Relaxed structures from a DFT study of a single Ru adatom on Ru(0001) with Zr in a quarter of its top layer

They can include metastable forms and reference structures, such as a clean host or a free molecule. Learned potentials proposed many of the starting structures, and made any amorphous part.

A clean slab (Ru60Zr4), relaxed in r2SCAN+rVV10 with the first 32 atoms held:
64
Lattice="10.7864 0 0 5.3932 9.3413 0 0 0 21.9" pbc="T T F"
Ru 0 0 2
Ru 2.697 0 2
Ru 5.393 0 2
Ru 8.09 0 2
Ru 1.348 2.335 2
Ru 4.045 2.335 2
Ru 6.742 2.335 2
Ru 9.438 2.335 2
Ru 2.697 4.671 2
Ru 5.393 4.671 2
Ru 8.09 4.671 2
Ru 10.786 4.671 2
Ru 4.045 7.006 2
Ru 6.742 7.006 2
Ru 9.438 7.006 2
Ru 12.135 7.006 2
Ru 2.697 1.557 4.127
Ru 5.393 1.557 4.127
Ru 8.09 1.557 4.127
Ru 10.786 1.557 4.127
Ru 4.045 3.892 4.127
Ru 6.742 3.892 4.127
Ru 9.438 3.892 4.127
Ru 12.135 3.892 4.127
Ru 5.393 6.228 4.127
Ru 8.09 6.228 4.127
Ru 10.786 6.228 4.127
Ru 13.483 6.228 4.127
Ru 6.742 8.563 4.127
Ru 9.438 8.563 4.127
Ru 12.135 8.563 4.127
Ru 14.831 8.563 4.127
Ru 2.697 0.016 6.236
Ru 8.09 0.016 6.236
Ru 1.362 2.327 6.236
Ru 4.031 2.327 6.236
Ru 6.755 2.327 6.236
Ru 9.424 2.327 6.236
Ru 5.393 4.687 6.236
Ru 10.786 4.687 6.236
Ru 4.059 6.998 6.236
Ru 6.728 6.998 6.236
Ru 9.452 6.998 6.236
Ru 12.121 6.998 6.236
Ru 0 0 6.268
Ru 5.393 0 6.268
Ru 2.697 4.671 6.268
Ru 8.09 4.671 6.268
Ru 5.393 1.55 8.323
Ru 10.786 1.55 8.323
Ru 4.039 3.896 8.323
Ru 6.747 3.896 8.323
Ru 9.432 3.896 8.323
Ru 12.141 3.896 8.323
Ru 8.09 6.221 8.323
Ru 13.483 6.221 8.323
Ru 6.736 8.566 8.323
Ru 9.444 8.566 8.323
Ru 12.129 8.566 8.323
Ru 14.837 8.566 8.323
Zr 2.697 1.557 8.787
Zr 8.09 1.557 8.787
Zr 5.393 6.228 8.787
Zr 10.786 6.228 8.787

A clean slab (Ru60Zr4), relaxed in PBEsol with the first 32 atoms held:
64
Lattice="10.7644 0 0 5.3822 9.3222 0 0 0 21.8553" pbc="T T F"
Ru 0 0 1.996
Ru 2.691 0 1.996
Ru 5.382 0 1.996
Ru 8.073 0 1.996
Ru 1.346 2.33 1.996
Ru 4.037 2.33 1.996
Ru 6.728 2.33 1.996
Ru 9.419 2.33 1.996
Ru 2.691 4.661 1.996
Ru 5.382 4.661 1.996
Ru 8.073 4.661 1.996
Ru 10.764 4.661 1.996
Ru 4.037 6.992 1.996
Ru 6.728 6.992 1.996
Ru 9.419 6.992 1.996
Ru 12.11 6.992 1.996
Ru 2.691 1.554 4.118
Ru 5.382 1.554 4.118
Ru 8.073 1.554 4.118
Ru 10.764 1.554 4.118
Ru 4.037 3.884 4.118
Ru 6.728 3.884 4.118
Ru 9.419 3.884 4.118
Ru 12.11 3.884 4.118
Ru 5.382 6.215 4.118
Ru 8.073 6.215 4.118
Ru 10.764 6.215 4.118
Ru 13.456 6.215 4.118
Ru 6.728 8.545 4.118
Ru 9.419 8.545 4.118
Ru 12.11 8.545 4.118
Ru 14.801 8.545 4.118
Ru 2.691 0.015 6.225
Ru 8.073 0.015 6.225
Ru 1.359 2.323 6.225
Ru 4.023 2.323 6.225
Ru 6.741 2.323 6.225
Ru 9.405 2.323 6.225
Ru 5.382 4.677 6.225
Ru 10.764 4.677 6.225
Ru 4.05 6.984 6.225
Ru 6.714 6.984 6.225
Ru 9.432 6.984 6.225
Ru 12.097 6.984 6.225
Ru 0 0 6.252
Ru 5.382 0 6.252
Ru 2.691 4.661 6.252
Ru 8.073 4.661 6.252
Ru 5.382 1.548 8.305
Ru 10.764 1.548 8.305
Ru 4.032 3.887 8.305
Ru 6.733 3.887 8.305
Ru 9.414 3.887 8.305
Ru 12.115 3.887 8.305
Ru 8.073 6.209 8.305
Ru 13.456 6.209 8.305
Ru 6.723 8.548 8.305
Ru 9.424 8.548 8.305
Ru 12.105 8.548 8.305
Ru 14.806 8.548 8.305
Zr 2.691 1.554 8.756
Zr 8.073 1.554 8.756
Zr 5.382 6.215 8.756
Zr 10.764 6.215 8.756

A clean slab (Ru60Zr4), relaxed in RPBE with the first 32 atoms held:
64
Lattice="10.9376 0 0 5.4688 9.4723 0 0 0 22.207" pbc="T T F"
Ru 0 0 2.028
Ru 2.734 0 2.028
Ru 5.469 0 2.028
Ru 8.203 0 2.028
Ru 1.367 2.368 2.028
Ru 4.102 2.368 2.028
Ru 6.836 2.368 2.028
Ru 9.57 2.368 2.028
Ru 2.734 4.736 2.028
Ru 5.469 4.736 2.028
Ru 8.203 4.736 2.028
Ru 10.938 4.736 2.028
Ru 4.102 7.104 2.028
Ru 6.836 7.104 2.028
Ru 9.57 7.104 2.028
Ru 12.305 7.104 2.028
Ru 2.734 1.579 4.184
Ru 5.469 1.579 4.184
Ru 8.203 1.579 4.184
Ru 10.938 1.579 4.184
Ru 4.102 3.947 4.184
Ru 6.836 3.947 4.184
Ru 9.57 3.947 4.184
Ru 12.305 3.947 4.184
Ru 5.469 6.315 4.184
Ru 8.203 6.315 4.184
Ru 10.938 6.315 4.184
Ru 13.672 6.315 4.184
Ru 6.836 8.683 4.184
Ru 9.57 8.683 4.184
Ru 12.305 8.683 4.184
Ru 15.039 8.683 4.184
Ru 2.734 0.017 6.322
Ru 8.203 0.017 6.322
Ru 1.381 2.36 6.322
Ru 4.087 2.36 6.322
Ru 6.85 2.36 6.322
Ru 9.556 2.36 6.322
Ru 5.469 4.753 6.322
Ru 10.938 4.753 6.322
Ru 4.116 7.096 6.322
Ru 6.822 7.096 6.322
Ru 9.585 7.096 6.322
Ru 12.29 7.096 6.322
Ru 0 0 6.357
Ru 5.469 0 6.357
Ru 2.734 4.736 6.357
Ru 8.203 4.736 6.357
Ru 5.469 1.572 8.438
Ru 10.938 1.572 8.438
Ru 4.096 3.95 8.438
Ru 6.841 3.95 8.438
Ru 9.565 3.95 8.438
Ru 12.31 3.95 8.438
Ru 8.203 6.309 8.438
Ru 13.672 6.309 8.438
Ru 6.83 8.686 8.438
Ru 9.576 8.686 8.438
Ru 12.299 8.686 8.438
Ru 15.045 8.686 8.438
Zr 2.734 1.579 8.881
Zr 8.203 1.579 8.881
Zr 5.469 6.315 8.881
Zr 10.938 6.315 8.881
